Relaxed point defects in Mg2CdSeS2 (Cmc21)

Each is one defect in a periodic cell, named by the atoms that it adds and removes. Nearby atoms may have rearranged, and its site needn't be the most stable one. Unless it was free, the lattice is the bulk crystal's, which may come from another functional.

Au in place of one Mg atom (AuCd8Mg15S16Se8, charge +1, atomic moments summing to 1.4 μB), loosely relaxed in r2SCAN+rVV10:
48
Lattice="0 -7.112 6.6439 0 -7.112 -6.6439 12.3793 0 0" pbc="T T T"
S 4.029 -9.507 -4.246
S 8.332 -9.534 -4.205
S 10.167 -5.995 -4.179
Se 12.347 -9.424 -4.06
S 1.98 -6.015 -4.097
Se 6.129 -5.834 -4.148
Cd 6.187 -8.388 -3.467
Cd 12.226 -4.789 -3.363
Mg 3.982 -4.717 -3.351
Mg 2.128 -8.335 -3.303
Mg 10.198 -8.265 -3.295
Mg 8.28 -4.703 -3.327
S 4.093 -11.808 -1.038
S 8.406 -11.804 -0.885
S 2.162 -8.256 -0.877
S 4.014 -4.663 -0.909
S 8.337 -4.718 -0.885
S 10.23 -1.149 -0.868
S 2.138 -1.021 -0.856
Se 6.181 -8.418 -0.808
S 10.255 -8.264 -0.848
Se 6.21 -1.285 -0.827
Se 0.11 -11.969 -0.747
Se 12.376 -4.795 -0.734
Cd 6.252 -12.973 -0.155
Cd 6.169 -5.842 -0.161
Cd 0.028 -9.348 -0.056
Cd 12.371 -2.24 -0.063
Mg 10.245 -13.126 0.038
Mg 4.032 -9.54 -0.011
Mg 8.344 -9.529 0.002
Mg 2.154 -5.968 -0.038
Mg 10.22 -5.973 0.027
Mg 4.059 -2.373 -0.03
Mg 8.343 -2.441 -0.003
Au 2.399 -12.977 0.193
S 4.012 -9.557 2.428
S 8.344 -9.547 2.438
S 2.164 -5.981 2.396
S 10.245 -5.974 2.474
Se 6.221 -5.859 2.493
Se 0.005 -9.374 2.588
Cd 6.183 -8.415 3.158
Cd 0.038 -4.874 3.181
Mg 4.069 -4.697 3.155
Mg 10.203 -8.253 3.331
Mg 2.173 -8.221 3.3
Mg 8.348 -4.694 3.31

Au in place of one Mg atom (AuCd8Mg15S16Se8, charge +3), loosely relaxed in r2SCAN+rVV10:
48
Lattice="0 -7.112 6.6439 0 -7.112 -6.6439 12.3793 0 0" pbc="T T T"
S 8.227 -9.46 -4.27
S 3.961 -9.56 -4.232
S 2.005 -5.898 -4.149
Se 6.207 -5.883 -4.134
S 10.219 -5.923 -4.127
Se 12.221 -9.389 -3.964
Cd 6.084 -8.421 -3.406
Mg 2.059 -8.335 -3.423
Mg 4.105 -4.66 -3.417
Mg 10.052 -8.21 -3.294
Mg 8.275 -4.644 -3.318
Cd 12.233 -4.758 -3.181
S 4.495 -11.741 -0.962
S 2.072 -8.255 -0.973
S 4.064 -4.861 -1
S 8.705 -11.663 -0.937
S 10.074 -8.103 -0.868
S 8.209 -4.555 -0.905
S 2.078 -1.522 -0.877
S 10.087 -1.084 -0.893
Se 6.096 -8.508 -0.785
Se 12.373 -4.791 -0.573
Cd 6.21 -5.966 -0.204
Cd 6.645 -12.765 -0.041
Mg 3.885 -9.569 -0.009
Cd 12.26 -8.835 0.002
Mg 2.225 -6.025 0.01
Mg 10.057 -5.827 -0.009
Mg 4.011 -2.702 0.015
Mg 8.149 -2.316 -0.03
Cd 12.159 -2.181 0.047
Mg 10.201 -13.168 0.143
Mg 8.289 -9.465 0.061
Se 1.454 -12.534 0.378
S 3.934 -9.537 2.389
S 10.192 -5.963 2.429
Se 6.255 -5.782 2.427
S 8.224 -9.49 2.485
Se 12.259 -9.415 2.531
S 2.197 -6.04 2.487
Cd 0.019 -4.848 2.531
Cd 6.054 -8.307 3.022
Mg 4.123 -4.715 3.244
Mg 2.06 -8.344 3.318
Mg 10.115 -8.222 3.298
Mg 8.353 -4.612 3.264
Se 5.682 -8.057 5.714
Au 3.375 -6.668 6.048

Au in place of one Mg atom (AuCd8Mg15S16Se8, charge -1), loosely relaxed in r2SCAN+rVV10:
48
Lattice="0 -7.112 6.6439 0 -7.112 -6.6439 12.3793 0 0" pbc="T T T"
S 4.014 -9.571 -4.263
S 8.312 -9.546 -4.203
S 10.175 -6.002 -4.239
Se 12.324 -9.463 -4.134
Se 6.179 -5.863 -4.099
S 2.022 -6.05 -3.945
Cd 6.139 -8.428 -3.443
Cd 12.265 -4.794 -3.432
Mg 3.982 -4.73 -3.383
Mg 2.104 -8.385 -3.328
Mg 10.214 -8.269 -3.345
Mg 8.322 -4.715 -3.339
S 4.234 -11.75 -1.056
S 8.376 -11.817 -0.892
S 2.115 -8.321 -0.887
S 10.202 -8.255 -0.9
S 4.028 -4.707 -0.908
S 8.347 -4.708 -0.894
S 10.221 -1.154 -0.886
S 2.158 -1.071 -0.886
Se 6.159 -8.402 -0.786
Se 12.341 -4.822 -0.78
Se 6.2 -1.319 -0.793
Se 0.115 -12.033 -0.749
Cd 12.326 -9.516 -0.178
Cd 6.176 -5.839 -0.167
Cd 0.077 -2.229 -0.166
Mg 10.305 -13.072 -0.056
Cd 6.236 -12.994 -0.118
Mg 2.121 -6.013 -0.094
Mg 3.969 -2.398 -0.079
Mg 3.996 -9.583 0.007
Mg 8.322 -9.539 -0.03
Mg 10.226 -5.99 0.002
Mg 8.354 -2.434 -0.006
Au 2.816 -12.664 0.562
S 8.327 -9.553 2.422
S 4.025 -9.533 2.45
S 2.1 -6.022 2.352
S 10.199 -5.998 2.441
Se 12.354 -9.381 2.502
Se 6.198 -5.861 2.491
Cd 6.176 -8.407 3.197
Mg 3.99 -4.765 3.177
Mg 10.209 -8.27 3.317
Cd 12.364 -4.886 3.293
Mg 8.329 -4.711 3.312
Mg 2.129 -8.257 3.361

Au in place of one Mg atom (AuCd8Mg15S16Se8, atomic moments summing to 0.7 μB), loosely relaxed in r2SCAN+rVV10:
48
Lattice="0 -7.112 6.6439 0 -7.112 -6.6439 12.3793 0 0" pbc="T T T"
S 4.03 -9.529 -4.266
S 8.33 -9.532 -4.194
S 10.169 -5.987 -4.184
Se 12.334 -9.446 -4.078
Se 6.119 -5.836 -4.146
S 1.962 -6.007 -4.043
Cd 6.167 -8.396 -3.461
Mg 2.117 -8.344 -3.346
Mg 10.212 -8.259 -3.302
Cd 12.226 -4.756 -3.348
Mg 3.954 -4.713 -3.347
Mg 8.277 -4.708 -3.331
S 4.134 -11.746 -1.071
S 8.409 -11.818 -0.868
S 2.149 -8.261 -0.908
S 10.223 -8.243 -0.855
S 4.031 -4.707 -0.901
S 8.346 -4.703 -0.885
S 2.186 -1.055 -0.85
S 10.261 -1.145 -0.854
Se 6.189 -8.411 -0.8
Se 6.215 -1.304 -0.808
Se 0.148 -11.937 -0.708
Se 12.355 -4.805 -0.72
Cd 6.219 -12.976 -0.167
Cd 6.188 -5.848 -0.157
Cd 0.002 -9.363 -0.091
Mg 2.135 -5.985 -0.052
Mg 4.015 -2.399 -0.071
Cd 0.093 -2.221 -0.106
Mg 10.303 -13.105 0.027
Mg 4.018 -9.535 -0.023
Mg 8.342 -9.536 0.003
Mg 10.22 -5.968 0.041
Mg 8.368 -2.425 0.002
Au 2.509 -12.725 0.339
S 4.016 -9.552 2.421
S 8.345 -9.543 2.446
S 2.157 -6.019 2.387
S 10.251 -5.969 2.492
Se 6.23 -5.861 2.5
Se 12.378 -9.354 2.563
Mg 4.048 -4.72 3.14
Cd 6.174 -8.419 3.178
Cd 0.062 -4.878 3.244
Mg 10.215 -8.25 3.348
Mg 8.353 -4.693 3.328
Mg 2.17 -8.251 3.381

Au in place of one Mg atom (AuCd8Mg15S16Se8, charge +2, atomic moments summing to 0.7 μB), loosely relaxed in r2SCAN+rVV10:
48
Lattice="0 -7.112 6.6439 0 -7.112 -6.6439 12.3793 0 0" pbc="T T T"
S 3.984 -9.486 -4.297
S 8.281 -9.524 -4.211
Se 6.084 -5.849 -4.185
S 10.117 -5.975 -4.058
S 1.803 -5.82 -4.14
Se 12.272 -9.407 -3.955
Cd 6.135 -8.385 -3.47
Mg 2.081 -8.278 -3.459
Mg 3.991 -4.621 -3.466
Mg 8.172 -4.68 -3.317
Mg 10.094 -8.269 -3.248
Cd 12.046 -4.691 -3.112
S 4.347 -11.67 -1.014
S 2.155 -8.206 -1.001
S 4.06 -4.733 -1.026
S 8.604 -11.804 -0.86
S 8.301 -4.655 -0.898
S 2.076 -1.454 -0.943
Se 6.178 -1.241 -0.853
Se 6.217 -8.414 -0.83
S 10.201 -8.27 -0.822
S 10.196 -1.103 -0.845
Se 12.333 -4.842 -0.528
Cd 6.422 -12.939 -0.157
Cd 6.189 -5.869 -0.179
Mg 4.033 -9.455 -0.054
Mg 4.11 -2.492 -0.074
Mg 8.321 -9.562 0.045
Cd 0.04 -8.98 0.035
Mg 2.245 -5.958 -0.05
Mg 10.067 -5.993 0.025
Mg 8.283 -2.401 0
Cd 12.246 -2.218 0.041
Mg 10.309 -13.173 0.2
Se 0.987 -12.402 0.478
S 3.994 -9.479 2.357
S 2.207 -6.003 2.408
S 8.286 -9.534 2.464
S 10.166 -5.989 2.468
Se 6.22 -5.81 2.468
Cd 12.377 -4.874 2.501
Se 12.289 -9.365 2.593
Cd 6.147 -8.346 3.141
Mg 4.099 -4.642 3.202
Mg 2.117 -8.287 3.279
Mg 8.326 -4.658 3.345
Mg 10.122 -8.238 3.357
Au 2.965 -6.419 5.867
